Relaxed structures from a DFT study of Zn at the Σ13 (31-40)[0001] symmetric tilt grain boundary in hcp Ru

They can include metastable forms and reference structures, such as a clean host or a free molecule. Learned potentials proposed many of the starting structures, and made any amorphous part.

A periodic cell (Ru143Zn), relaxed in r2SCAN with the first 24 atoms held:
144
Lattice="8.5247 0 0 4.2623 9.7498 0 0 0 23.9904" pbc="T T T"
Ru 3.197 2.252 0.565
Ru 7.459 2.252 0.565
Ru 5.328 8.077 0.669
Ru 9.591 8.077 0.669
Ru 7.459 9.561 0.87
Ru 11.722 9.561 0.87
Ru 5.328 5.434 0.982
Ru 9.591 5.434 0.982
Ru 3.197 6.902 1.822
Ru 7.459 6.902 1.822
Ru 5.328 2.799 1.96
Ru 9.591 2.799 1.96
Ru 5.328 7.674 22.031
Ru 9.591 7.674 22.031
Ru 3.197 2.027 22.169
Ru 7.459 2.027 22.169
Ru 1.066 0.559 23.008
Ru 5.328 0.559 23.008
Ru 3.197 4.686 23.12
Ru 7.459 4.686 23.12
Ru 5.328 3.202 23.321
Ru 9.591 3.202 23.321
Ru 3.197 7.127 23.426
Ru 7.459 7.127 23.426
Ru 3.197 4.313 2.216
Ru 7.459 4.312 2.218
Ru 1.067 0.193 2.479
Ru 5.328 0.193 2.479
Ru 3.197 1.637 3.039
Ru 7.46 1.638 3.04
Ru 5.328 7.287 3.234
Ru 9.591 7.286 3.234
Ru 7.46 8.794 3.574
Ru 11.722 8.795 3.571
Ru 5.329 4.683 3.743
Ru 9.592 4.683 3.742
Ru 3.197 6.149 4.318
Ru 7.46 6.151 4.319
Ru 1.067 2.05 4.529
Ru 5.329 2.05 4.529
Ru 3.198 3.554 4.86
Ru 7.46 3.555 4.86
Ru 5.332 9.189 5.073
Ru 9.589 9.189 5.073
Ru 3.197 0.925 5.617
Ru 7.46 0.921 5.627
Ru 5.329 6.554 5.816
Ru 9.59 6.554 5.816
Ru 7.46 8.057 6.171
Ru 11.723 8.06 6.167
Ru 5.328 3.949 6.373
Ru 9.594 3.949 6.373
Ru 3.198 5.436 6.929
Ru 7.46 5.426 6.917
Ru 1.069 1.318 7.126
Ru 5.327 1.319 7.127
Ru 3.198 2.82 7.462
Ru 7.461 2.821 7.461
Ru 5.335 8.467 7.662
Ru 9.585 8.467 7.662
Ru 3.198 0.185 8.241
Ru 7.46 0.182 8.199
Ru 5.329 5.819 8.42
Ru 9.591 5.819 8.419
Ru 11.723 7.336 8.746
Ru 7.461 7.324 8.764
Ru 5.329 3.233 8.959
Ru 9.591 3.233 8.958
Ru 3.198 4.672 9.519
Ru 7.461 4.658 9.515
Ru 1.092 0.523 9.761
Ru 5.304 0.523 9.761
Ru 7.461 2.043 10.035
Ru 3.198 2.063 10.034
Ru 5.357 7.731 10.171
Ru 9.565 7.73 10.171
Ru 7.462 9.183 11.001
Ru 5.339 5.042 11.125
Ru 9.582 5.042 11.126
Zn 11.724 9.179 11.152
Ru 3.197 6.521 11.321
Ru 7.46 6.524 11.342
Ru 5.326 2.599 11.426
Ru 9.598 2.598 11.426
Ru 5.332 7.479 12.566
Ru 9.587 7.479 12.566
Ru 3.199 1.666 12.67
Ru 7.461 1.673 12.672
Ru 1.093 0.14 12.884
Ru 5.306 0.141 12.882
Ru 3.197 4.295 12.979
Ru 7.459 4.318 12.998
Ru 5.327 2.846 13.816
Ru 9.593 2.846 13.816
Ru 3.198 6.952 13.944
Ru 7.46 6.947 13.961
Ru 5.327 5.427 14.219
Ru 9.593 5.427 14.219
Ru 7.461 9.554 14.496
Ru 11.723 9.561 14.486
Ru 5.329 8.11 15.042
Ru 9.592 8.11 15.042
Ru 3.198 2.461 15.231
Ru 7.46 2.464 15.234
Ru 1.064 0.957 15.574
Ru 5.332 0.957 15.574
Ru 3.197 5.066 15.743
Ru 7.46 5.064 15.745
Ru 5.328 3.592 16.32
Ru 9.592 3.593 16.32
Ru 7.46 7.694 16.533
Ru 11.722 7.694 16.53
Ru 5.328 6.191 16.861
Ru 9.591 6.19 16.86
Ru 3.197 0.557 17.076
Ru 7.459 0.555 17.076
Ru 5.329 8.823 17.62
Ru 9.591 8.823 17.62
Ru 3.197 3.188 17.817
Ru 7.46 3.189 17.816
Ru 1.066 1.683 18.175
Ru 5.329 1.683 18.175
Ru 3.198 5.799 18.37
Ru 7.46 5.799 18.373
Ru 5.329 4.316 18.916
Ru 9.592 4.317 18.916
Ru 7.46 8.43 19.132
Ru 11.723 8.431 19.131
Ru 5.328 6.927 19.461
Ru 9.591 6.928 19.461
Ru 3.197 1.279 19.672
Ru 7.46 1.28 19.671
Ru 5.329 9.561 20.249
Ru 9.592 9.561 20.249
Ru 3.198 3.92 20.416
Ru 7.46 3.92 20.415
Ru 1.066 2.414 20.756
Ru 5.328 2.414 20.756
Ru 3.197 6.513 20.951
Ru 7.459 6.514 20.951
Ru 5.329 5.068 21.511
Ru 9.591 5.068 21.511
Ru 7.46 9.189 21.776
Ru 11.722 9.188 21.775

A periodic cell (Ru143Zn), relaxed in r2SCAN with the first 24 atoms held:
144
Lattice="8.5247 0 0 4.2623 9.7498 0 0 0 23.9904" pbc="T T T"
Ru 3.197 2.252 0.565
Ru 7.459 2.252 0.565
Ru 5.328 8.077 0.669
Ru 9.591 8.077 0.669
Ru 7.459 9.561 0.87
Ru 11.722 9.561 0.87
Ru 5.328 5.434 0.982
Ru 9.591 5.434 0.982
Ru 3.197 6.902 1.822
Ru 7.459 6.902 1.822
Ru 5.328 2.799 1.96
Ru 9.591 2.799 1.96
Ru 5.328 7.674 22.031
Ru 9.591 7.674 22.031
Ru 3.197 2.027 22.169
Ru 7.459 2.027 22.169
Ru 1.066 0.559 23.008
Ru 5.328 0.559 23.008
Ru 3.197 4.686 23.12
Ru 7.459 4.686 23.12
Ru 5.328 3.202 23.321
Ru 9.591 3.202 23.321
Ru 3.197 7.127 23.426
Ru 7.459 7.127 23.426
Ru 3.198 4.312 2.216
Ru 7.459 4.312 2.216
Ru 1.066 0.19 2.482
Ru 5.328 0.188 2.484
Ru 3.198 1.633 3.038
Ru 7.46 1.633 3.039
Ru 5.328 7.279 3.237
Ru 9.591 7.281 3.238
Ru 7.46 8.79 3.577
Ru 11.722 8.79 3.577
Ru 5.329 4.679 3.745
Ru 9.591 4.679 3.74
Ru 3.196 6.147 4.328
Ru 7.461 6.146 4.328
Ru 1.066 2.045 4.529
Ru 5.329 2.046 4.53
Ru 3.197 3.548 4.86
Ru 7.46 3.548 4.859
Ru 5.329 9.184 5.072
Ru 9.592 9.183 5.075
Ru 3.197 0.917 5.621
Ru 7.46 0.917 5.621
Ru 5.328 6.548 5.825
Ru 9.591 6.546 5.836
Ru 7.456 8.054 6.178
Ru 11.728 8.054 6.178
Ru 5.329 3.939 6.375
Ru 9.591 3.944 6.372
Ru 3.202 5.416 6.922
Ru 7.456 5.417 6.922
Ru 1.067 1.315 7.134
Ru 5.329 1.308 7.135
Ru 3.198 2.813 7.462
Ru 7.46 2.812 7.462
Ru 5.329 8.46 7.679
Ru 9.592 8.457 7.67
Ru 3.2 0.171 8.241
Ru 7.458 0.171 8.241
Ru 5.329 5.802 8.432
Ru 9.592 5.814 8.409
Ru 3.2 7.318 8.759
Ru 7.458 7.317 8.758
Ru 9.591 3.219 8.936
Ru 5.329 3.217 8.959
Ru 3.21 4.662 9.591
Ru 7.448 4.663 9.59
Ru 5.33 0.535 9.768
Ru 1.067 0.551 9.765
Ru 3.205 2.046 10.019
Ru 7.454 2.047 10.019
Ru 5.33 7.717 10.169
Ru 9.592 7.712 10.17
Ru 7.462 9.213 11.009
Ru 11.723 9.213 11.008
Ru 5.33 5.101 11.193
Zn 9.592 5.133 11.252
Ru 3.241 6.589 11.343
Ru 7.417 6.588 11.343
Ru 5.33 2.613 11.421
Ru 9.592 2.624 11.4
Ru 9.592 7.543 12.546
Ru 5.329 7.542 12.572
Ru 3.202 1.693 12.664
Ru 7.458 1.693 12.664
Ru 1.067 0.247 12.834
Ru 5.33 0.217 12.865
Ru 3.218 4.311 12.913
Ru 7.44 4.312 12.912
Ru 5.329 2.869 13.81
Ru 9.592 2.884 13.795
Ru 3.197 6.962 13.956
Ru 7.463 6.962 13.956
Ru 5.33 5.453 14.208
Ru 9.592 5.464 14.239
Ru 7.461 9.571 14.469
Ru 11.723 9.57 14.468
Ru 5.33 8.127 15.039
Ru 9.592 8.126 15.043
Ru 3.196 2.478 15.228
Ru 7.462 2.478 15.228
Ru 1.067 0.979 15.559
Ru 5.329 0.974 15.567
Ru 3.201 5.078 15.744
Ru 7.457 5.078 15.744
Ru 5.329 3.608 16.315
Ru 9.592 3.611 16.313
Ru 7.457 7.713 16.53
Ru 11.726 7.713 16.529
Ru 9.591 6.209 16.849
Ru 5.329 6.21 16.855
Ru 3.197 0.572 17.065
Ru 7.461 0.572 17.065
Ru 5.329 8.838 17.621
Ru 9.591 8.836 17.618
Ru 3.198 3.2 17.813
Ru 7.46 3.2 17.813
Ru 1.066 1.695 18.168
Ru 5.329 1.695 18.169
Ru 3.198 5.809 18.363
Ru 7.46 5.809 18.363
Ru 5.329 4.324 18.915
Ru 9.592 4.324 18.914
Ru 7.461 8.438 19.13
Ru 11.723 8.438 19.13
Ru 5.329 6.936 19.459
Ru 9.591 6.935 19.458
Ru 3.197 1.286 19.666
Ru 7.461 1.286 19.666
Ru 5.329 9.565 20.248
Ru 9.591 9.565 20.246
Ru 3.198 3.924 20.415
Ru 7.46 3.925 20.415
Ru 1.066 2.419 20.753
Ru 5.329 2.419 20.753
Ru 3.197 6.519 20.948
Ru 7.46 6.519 20.948
Ru 5.329 5.071 21.509
Ru 9.591 5.071 21.509
Ru 7.46 9.19 21.774
Ru 11.722 9.19 21.774

A periodic cell (Ru143Zn), relaxed in r2SCAN with the first 24 atoms held:
144
Lattice="8.5247 0 0 4.2623 9.7498 0 0 0 23.9904" pbc="T T T"
Ru 3.197 2.252 0.565
Ru 7.459 2.252 0.565
Ru 5.328 8.077 0.669
Ru 9.591 8.077 0.669
Ru 7.459 9.561 0.87
Ru 11.722 9.561 0.87
Ru 5.328 5.434 0.982
Ru 9.591 5.434 0.982
Ru 3.197 6.902 1.822
Ru 7.459 6.902 1.822
Ru 5.328 2.799 1.96
Ru 9.591 2.799 1.96
Ru 5.328 7.674 22.031
Ru 9.591 7.674 22.031
Ru 3.197 2.027 22.169
Ru 7.459 2.027 22.169
Ru 1.066 0.559 23.008
Ru 5.328 0.559 23.008
Ru 3.197 4.686 23.12
Ru 7.459 4.686 23.12
Ru 5.328 3.202 23.321
Ru 9.591 3.202 23.321
Ru 3.197 7.127 23.426
Ru 7.459 7.127 23.426
Ru 3.197 4.311 2.224
Ru 7.459 4.311 2.225
Ru 1.066 0.184 2.485
Ru 5.328 0.184 2.486
Ru 3.197 1.626 3.04
Ru 7.46 1.626 3.04
Ru 5.328 7.273 3.24
Ru 9.591 7.272 3.242
Ru 7.461 8.782 3.582
Ru 11.722 8.782 3.582
Ru 5.328 4.67 3.753
Ru 9.591 4.67 3.754
Ru 3.197 6.133 4.326
Ru 7.461 6.133 4.326
Ru 1.066 2.031 4.533
Ru 5.328 2.032 4.534
Ru 3.194 3.536 4.869
Ru 7.464 3.536 4.868
Ru 5.329 9.169 5.08
Ru 9.592 9.171 5.083
Ru 3.194 0.902 5.628
Ru 7.463 0.902 5.628
Ru 5.329 6.529 5.826
Ru 9.591 6.526 5.828
Ru 7.459 8.038 6.182
Ru 11.724 8.038 6.182
Ru 5.33 3.922 6.375
Ru 9.591 3.912 6.403
Ru 3.198 5.396 6.931
Ru 7.459 5.397 6.931
Ru 5.329 1.288 7.138
Ru 1.067 1.288 7.161
Ru 3.2 2.794 7.473
Ru 7.459 2.794 7.473
Ru 5.329 8.446 7.683
Ru 9.591 8.432 7.681
Ru 3.206 0.148 8.241
Ru 7.452 0.148 8.241
Ru 5.329 5.779 8.434
Ru 9.592 5.769 8.444
Ru 3.196 7.289 8.764
Ru 7.463 7.289 8.763
Ru 5.33 3.214 8.951
Ru 9.591 3.202 8.978
Ru 3.182 4.638 9.558
Ru 7.477 4.638 9.558
Ru 1.067 0.451 9.736
Ru 5.329 0.508 9.769
Ru 3.239 2.014 10.044
Ru 7.42 2.013 10.044
Ru 5.33 7.67 10.173
Ru 9.592 7.663 10.174
Ru 7.48 9.155 11.034
Ru 11.702 9.155 11.034
Ru 5.33 5.058 11.181
Ru 9.592 5.008 11.266
Ru 3.187 6.524 11.338
Ru 7.472 6.525 11.338
Zn 1.067 2.423 11.367
Ru 5.33 2.611 11.408
Ru 3.236 1.698 12.641
Ru 7.424 1.699 12.642
Ru 5.33 7.502 12.553
Ru 9.593 7.533 12.556
Ru 1.067 0.184 12.889
Ru 5.33 0.224 12.875
Ru 3.219 4.372 12.992
Ru 7.441 4.373 12.992
Ru 9.592 2.935 13.739
Ru 5.329 2.887 13.807
Ru 3.199 6.988 13.957
Ru 7.461 6.987 13.957
Ru 5.329 5.469 14.221
Ru 9.591 5.474 14.193
Ru 7.46 9.583 14.482
Ru 11.722 9.584 14.483
Ru 5.33 8.147 15.031
Ru 9.592 8.138 15.043
Ru 3.197 2.489 15.203
Ru 7.462 2.489 15.203
Ru 1.066 0.996 15.525
Ru 5.329 0.991 15.566
Ru 3.196 5.089 15.733
Ru 7.462 5.089 15.733
Ru 5.329 3.613 16.309
Ru 9.591 3.602 16.275
Ru 7.46 7.722 16.522
Ru 11.723 7.722 16.522
Ru 5.329 6.213 16.855
Ru 9.591 6.215 16.86
Ru 3.191 0.586 17.059
Ru 7.466 0.586 17.059
Ru 5.329 8.846 17.611
Ru 9.591 8.845 17.613
Ru 3.193 3.21 17.8
Ru 7.464 3.21 17.8
Ru 1.066 1.706 18.163
Ru 5.329 1.704 18.165
Ru 3.198 5.818 18.366
Ru 7.46 5.818 18.366
Ru 5.33 4.332 18.908
Ru 9.592 4.332 18.902
Ru 7.46 8.446 19.127
Ru 11.723 8.446 19.128
Ru 5.329 6.947 19.456
Ru 9.591 6.943 19.455
Ru 3.197 1.293 19.662
Ru 7.46 1.294 19.662
Ru 5.329 9.57 20.245
Ru 9.591 9.571 20.248
Ru 3.197 3.928 20.407
Ru 7.461 3.928 20.407
Ru 1.066 2.424 20.747
Ru 5.328 2.425 20.75
Ru 3.197 6.522 20.945
Ru 7.46 6.522 20.945
Ru 5.329 5.071 21.506
Ru 9.591 5.071 21.507
Ru 7.46 9.192 21.772
Ru 11.722 9.192 21.773

A periodic cell (Ru143Zn), relaxed in r2SCAN with the first 24 atoms held:
144
Lattice="8.5247 0 0 4.2623 9.7498 0 0 0 23.9904" pbc="T T T"
Ru 3.197 2.252 0.565
Ru 7.459 2.252 0.565
Ru 5.328 8.077 0.669
Ru 9.591 8.077 0.669
Ru 7.459 9.561 0.87
Ru 11.722 9.561 0.87
Ru 5.328 5.434 0.982
Ru 9.591 5.434 0.982
Ru 3.197 6.902 1.822
Ru 7.459 6.902 1.822
Ru 5.328 2.799 1.96
Ru 9.591 2.799 1.96
Ru 5.328 7.674 22.031
Ru 9.591 7.674 22.031
Ru 3.197 2.027 22.169
Ru 7.459 2.027 22.169
Ru 1.066 0.559 23.008
Ru 5.328 0.559 23.008
Ru 3.197 4.686 23.12
Ru 7.459 4.686 23.12
Ru 5.328 3.202 23.321
Ru 9.591 3.202 23.321
Ru 3.197 7.127 23.426
Ru 7.459 7.127 23.426
Ru 3.197 4.313 2.213
Ru 7.459 4.312 2.213
Ru 1.066 0.188 2.481
Ru 5.328 0.188 2.482
Ru 3.198 1.625 3.038
Ru 7.46 1.63 3.038
Ru 5.328 7.276 3.235
Ru 9.592 7.277 3.235
Ru 7.46 8.788 3.575
Ru 11.722 8.79 3.575
Ru 5.332 4.674 3.744
Ru 9.588 4.674 3.744
Ru 3.197 6.139 4.333
Ru 7.46 6.142 4.322
Ru 1.064 2.039 4.53
Ru 5.331 2.039 4.53
Ru 3.198 3.54 4.856
Ru 7.46 3.54 4.866
Ru 5.331 9.182 5.077
Ru 9.59 9.182 5.077
Ru 3.198 0.92 5.635
Ru 7.46 0.909 5.622
Ru 5.33 6.546 5.814
Ru 9.589 6.547 5.815
Ru 7.461 8.049 6.176
Ru 11.723 8.049 6.177
Ru 5.33 3.934 6.37
Ru 9.591 3.935 6.37
Ru 3.198 5.419 6.876
Ru 7.46 5.418 6.908
Ru 1.066 1.296 7.133
Ru 5.33 1.295 7.133
Ru 3.198 2.805 7.458
Ru 7.46 2.802 7.464
Ru 5.33 8.445 7.678
Ru 9.591 8.445 7.679
Ru 7.461 0.148 8.252
Ru 3.198 0.154 8.253
Ru 5.357 5.782 8.417
Ru 9.564 5.782 8.416
Ru 3.199 7.296 8.756
Ru 7.46 7.309 8.765
Ru 5.362 3.21 8.949
Ru 9.559 3.209 8.95
Ru 7.461 4.654 9.529
Zn 3.198 4.623 9.565
Ru 1.054 0.52 9.779
Ru 5.343 0.521 9.779
Ru 3.199 2 10.015
Ru 7.461 2.047 10.051
Ru 5.325 7.676 10.166
Ru 9.598 7.676 10.166
Ru 7.461 9.171 11.001
Ru 11.722 9.156 11.041
Ru 5.38 5.053 11.191
Ru 9.541 5.052 11.19
Ru 3.197 6.495 11.339
Ru 7.46 6.531 11.342
Ru 5.287 2.602 11.412
Ru 9.636 2.601 11.412
Ru 7.46 1.706 12.649
Ru 5.332 7.525 12.558
Ru 9.588 7.525 12.558
Ru 3.198 1.683 12.672
Ru 1.063 0.22 12.862
Ru 5.333 0.22 12.862
Ru 3.197 4.333 13.01
Ru 7.46 4.358 13.035
Ru 5.335 2.868 13.809
Ru 9.586 2.868 13.809
Ru 3.198 6.98 13.942
Ru 7.461 6.986 13.961
Ru 5.331 5.466 14.22
Ru 9.588 5.466 14.219
Ru 7.46 9.579 14.481
Ru 11.722 9.585 14.47
Ru 5.327 8.129 15.042
Ru 9.593 8.13 15.042
Ru 3.198 2.475 15.232
Ru 7.46 2.481 15.227
Ru 1.064 0.978 15.57
Ru 5.331 0.978 15.57
Ru 3.197 5.084 15.735
Ru 7.46 5.087 15.744
Ru 5.328 3.611 16.316
Ru 9.591 3.611 16.316
Ru 7.46 7.711 16.532
Ru 11.722 7.712 16.526
Ru 5.327 6.212 16.859
Ru 9.592 6.212 16.859
Ru 3.197 0.572 17.072
Ru 7.459 0.573 17.071
Ru 5.328 8.836 17.619
Ru 9.592 8.836 17.619
Ru 3.198 3.203 17.813
Ru 7.46 3.204 17.813
Ru 1.066 1.697 18.172
Ru 5.329 1.697 18.172
Ru 3.198 5.813 18.369
Ru 7.46 5.814 18.37
Ru 5.329 4.328 18.916
Ru 9.592 4.327 18.915
Ru 7.46 8.441 19.132
Ru 11.722 8.441 19.13
Ru 5.328 6.939 19.461
Ru 9.591 6.939 19.461
Ru 3.197 1.29 19.667
Ru 7.46 1.29 19.667
Ru 5.329 9.568 20.25
Ru 9.591 9.569 20.25
Ru 3.198 3.926 20.415
Ru 7.46 3.926 20.415
Ru 1.066 2.422 20.754
Ru 5.329 2.422 20.754
Ru 3.197 6.52 20.95
Ru 7.46 6.519 20.95
Ru 5.328 5.071 21.51
Ru 9.591 5.071 21.511
Ru 7.46 9.191 21.777
Ru 11.722 9.19 21.777

A periodic cell (Ru143Zn), relaxed in r2SCAN with the first 24 atoms held:
144
Lattice="8.5247 0 0 4.2623 9.7498 0 0 0 23.9904" pbc="T T T"
Ru 3.197 2.252 0.565
Ru 7.459 2.252 0.565
Ru 5.328 8.077 0.669
Ru 9.591 8.077 0.669
Ru 7.459 9.561 0.87
Ru 11.722 9.561 0.87
Ru 5.328 5.434 0.982
Ru 9.591 5.434 0.982
Ru 3.197 6.902 1.822
Ru 7.459 6.902 1.822
Ru 5.328 2.799 1.96
Ru 9.591 2.799 1.96
Ru 5.328 7.674 22.031
Ru 9.591 7.674 22.031
Ru 3.197 2.027 22.169
Ru 7.459 2.027 22.169
Ru 1.066 0.559 23.008
Ru 5.328 0.559 23.008
Ru 3.197 4.686 23.12
Ru 7.459 4.686 23.12
Ru 5.328 3.202 23.321
Ru 9.591 3.202 23.321
Ru 3.197 7.127 23.426
Ru 7.459 7.127 23.426
Ru 3.197 4.31 2.218
Ru 7.459 4.31 2.218
Ru 1.066 0.188 2.477
Ru 5.329 0.189 2.48
Ru 3.196 1.634 3.041
Ru 7.462 1.634 3.041
Ru 5.329 7.282 3.236
Ru 9.591 7.28 3.237
Ru 7.461 8.789 3.575
Ru 11.722 8.789 3.575
Ru 5.329 4.678 3.74
Ru 9.591 4.678 3.741
Ru 3.199 6.144 4.322
Ru 7.459 6.144 4.322
Ru 1.067 2.037 4.547
Ru 5.328 2.041 4.533
Ru 3.202 3.547 4.86
Ru 7.456 3.546 4.86
Ru 5.329 9.18 5.073
Ru 9.591 9.178 5.078
Ru 3.2 0.907 5.624
Ru 7.459 0.907 5.624
Ru 9.591 6.546 5.821
Ru 5.329 6.56 5.826
Ru 7.46 8.05 6.178
Ru 11.723 8.051 6.178
Ru 5.33 3.94 6.374
Ru 9.592 3.94 6.361
Ru 3.2 5.419 6.918
Ru 7.458 5.419 6.917
Ru 1.067 1.317 7.115
Ru 5.329 1.3 7.132
Ru 3.203 2.805 7.461
Ru 7.456 2.805 7.461
Ru 5.33 8.464 7.669
Ru 9.592 8.453 7.683
Ru 3.229 0.181 8.249
Ru 7.43 0.182 8.248
Ru 5.33 5.805 8.417
Ru 9.592 5.785 8.413
Ru 3.204 7.313 8.754
Ru 7.455 7.313 8.754
Ru 9.592 3.221 8.934
Ru 5.329 3.21 8.956
Ru 3.195 4.657 9.509
Ru 7.465 4.657 9.509
Ru 5.331 0.525 9.81
Zn 1.067 0.466 9.859
Ru 3.211 2.033 10.044
Ru 7.449 2.033 10.045
Ru 5.33 7.691 10.175
Ru 9.592 7.653 10.167
Ru 5.33 5.064 11.13
Ru 9.593 5.047 11.16
Ru 7.575 9.119 11.162
Ru 11.606 9.119 11.168
Ru 3.203 6.518 11.325
Ru 7.457 6.518 11.326
Ru 5.33 2.615 11.426
Ru 9.592 2.59 11.393
Ru 9.593 7.506 12.545
Ru 5.33 7.494 12.564
Ru 3.19 1.695 12.667
Ru 7.47 1.696 12.668
Ru 1.067 0.187 12.918
Ru 5.329 0.248 12.903
Ru 3.208 4.346 12.991
Ru 7.45 4.346 12.991
Ru 5.33 2.867 13.818
Ru 9.592 2.878 13.795
Ru 3.197 6.97 13.954
Ru 7.462 6.97 13.954
Ru 5.329 5.457 14.221
Ru 9.591 5.457 14.209
Ru 7.464 9.577 14.473
Ru 11.719 9.577 14.473
Ru 5.329 8.126 15.037
Ru 9.592 8.13 15.033
Ru 3.195 2.477 15.228
Ru 7.464 2.476 15.229
Ru 1.067 0.972 15.56
Ru 5.329 0.972 15.573
Ru 3.196 5.079 15.742
Ru 7.462 5.078 15.742
Ru 5.329 3.605 16.317
Ru 9.591 3.606 16.316
Ru 7.461 7.709 16.525
Ru 11.722 7.709 16.525
Ru 5.328 6.205 16.858
Ru 9.591 6.207 16.855
Ru 3.195 0.571 17.072
Ru 7.461 0.571 17.072
Ru 5.329 8.835 17.617
Ru 9.591 8.835 17.617
Ru 3.198 3.2 17.813
Ru 7.46 3.2 17.813
Ru 1.067 1.696 18.172
Ru 5.329 1.695 18.175
Ru 3.198 5.812 18.369
Ru 7.461 5.812 18.369
Ru 5.329 4.326 18.915
Ru 9.592 4.325 18.912
Ru 7.46 8.439 19.13
Ru 11.722 8.439 19.13
Ru 5.329 6.938 19.46
Ru 9.591 6.938 19.459
Ru 3.198 1.286 19.669
Ru 7.46 1.287 19.669
Ru 5.329 9.566 20.247
Ru 9.591 9.566 20.248
Ru 3.198 3.925 20.415
Ru 7.46 3.925 20.415
Ru 1.066 2.42 20.755
Ru 5.328 2.42 20.755
Ru 3.197 6.518 20.949
Ru 7.46 6.518 20.949
Ru 5.328 5.071 21.51
Ru 9.591 5.071 21.51
Ru 7.46 9.191 21.775
Ru 11.722 9.191 21.775

A periodic cell (Ru143Zn), relaxed in r2SCAN with the first 24 atoms held:
144
Lattice="8.5247 0 0 4.2623 9.7498 0 0 0 23.9904" pbc="T T T"
Ru 3.197 2.252 0.565
Ru 7.459 2.252 0.565
Ru 5.328 8.077 0.669
Ru 9.591 8.077 0.669
Ru 7.459 9.561 0.87
Ru 11.722 9.561 0.87
Ru 5.328 5.434 0.982
Ru 9.591 5.434 0.982
Ru 3.197 6.902 1.822
Ru 7.459 6.902 1.822
Ru 5.328 2.799 1.96
Ru 9.591 2.799 1.96
Ru 5.328 7.674 22.031
Ru 9.591 7.674 22.031
Ru 3.197 2.027 22.169
Ru 7.459 2.027 22.169
Ru 1.066 0.559 23.008
Ru 5.328 0.559 23.008
Ru 3.197 4.686 23.12
Ru 7.459 4.686 23.12
Ru 5.328 3.202 23.321
Ru 9.591 3.202 23.321
Ru 3.197 7.127 23.426
Ru 7.459 7.127 23.426
Ru 3.198 4.313 2.217
Ru 7.459 4.313 2.217
Ru 1.066 0.19 2.485
Ru 5.328 0.192 2.484
Ru 3.198 1.636 3.045
Ru 7.459 1.636 3.045
Ru 5.328 7.285 3.237
Ru 9.591 7.285 3.234
Ru 7.461 8.791 3.58
Ru 11.721 8.792 3.579
Ru 5.329 4.679 3.746
Ru 9.591 4.681 3.741
Ru 3.196 6.149 4.322
Ru 7.461 6.149 4.322
Ru 1.066 2.049 4.536
Ru 5.328 2.047 4.533
Ru 3.195 3.551 4.866
Ru 7.463 3.551 4.867
Ru 5.329 9.191 5.078
Ru 9.592 9.18 5.09
Ru 3.197 0.917 5.627
Ru 7.46 0.917 5.627
Ru 5.329 6.554 5.821
Ru 9.591 6.559 5.827
Ru 7.458 8.062 6.179
Ru 11.725 8.062 6.179
Ru 5.329 3.947 6.381
Ru 9.592 3.966 6.395
Ru 3.2 5.427 6.915
Ru 7.457 5.427 6.915
Ru 1.066 1.296 7.141
Ru 5.329 1.298 7.145
Ru 3.199 2.806 7.465
Ru 7.46 2.806 7.465
Ru 5.33 8.466 7.68
Ru 9.592 8.464 7.667
Ru 3.201 0.174 8.28
Ru 7.457 0.174 8.281
Ru 5.329 5.806 8.405
Ru 9.593 5.773 8.394
Ru 3.229 7.304 8.772
Ru 7.43 7.304 8.773
Ru 5.329 3.201 8.959
Ru 9.591 3.209 8.952
Ru 3.211 4.673 9.501
Ru 7.448 4.675 9.501
Ru 1.068 0.587 9.807
Ru 5.33 0.588 9.801
Ru 3.195 2.076 10.047
Ru 7.465 2.077 10.047
Zn 9.591 7.79 10.118
Ru 5.329 7.716 10.175
Ru 9.592 5.119 11.072
Ru 7.405 9.216 11.076
Ru 11.776 9.216 11.07
Ru 5.33 5.092 11.162
Ru 3.231 6.546 11.299
Ru 7.429 6.546 11.298
Ru 5.33 2.639 11.444
Ru 9.593 2.679 11.44
Ru 9.592 7.501 12.525
Ru 5.33 7.526 12.557
Ru 3.197 1.703 12.67
Ru 7.464 1.703 12.67
Ru 1.067 0.244 12.848
Ru 5.331 0.195 12.855
Ru 3.201 4.327 12.974
Ru 7.456 4.327 12.974
Ru 5.329 2.862 13.823
Ru 9.592 2.868 13.828
Ru 3.205 6.964 13.934
Ru 7.455 6.963 13.934
Ru 5.329 5.457 14.202
Ru 9.591 5.465 14.19
Ru 7.455 9.565 14.454
Ru 11.728 9.565 14.456
Ru 5.329 8.114 15.031
Ru 9.592 8.104 15.004
Ru 3.198 2.468 15.235
Ru 7.46 2.468 15.235
Ru 1.067 0.962 15.568
Ru 5.329 0.955 15.562
Ru 3.196 5.076 15.728
Ru 7.462 5.076 15.728
Ru 5.329 3.604 16.315
Ru 9.591 3.604 16.318
Ru 7.462 7.704 16.516
Ru 11.721 7.704 16.516
Ru 9.591 6.205 16.849
Ru 5.329 6.204 16.85
Ru 3.199 0.563 17.065
Ru 7.458 0.563 17.065
Ru 5.329 8.832 17.613
Ru 9.591 8.83 17.608
Ru 3.199 3.197 17.813
Ru 7.46 3.196 17.813
Ru 1.067 1.69 18.168
Ru 5.329 1.688 18.167
Ru 3.198 5.807 18.362
Ru 7.46 5.807 18.362
Ru 5.329 4.322 18.914
Ru 9.592 4.322 18.912
Ru 7.461 8.433 19.123
Ru 11.722 8.434 19.123
Ru 5.328 6.933 19.454
Ru 9.591 6.933 19.453
Ru 3.197 1.282 19.665
Ru 7.46 1.283 19.665
Ru 5.329 9.561 20.245
Ru 9.591 9.562 20.245
Ru 3.197 3.923 20.413
Ru 7.461 3.923 20.413
Ru 1.066 2.416 20.753
Ru 5.329 2.417 20.752
Ru 3.197 6.518 20.947
Ru 7.46 6.517 20.946
Ru 5.329 5.07 21.509
Ru 9.591 5.07 21.509
Ru 7.46 9.189 21.774
Ru 11.722 9.189 21.774
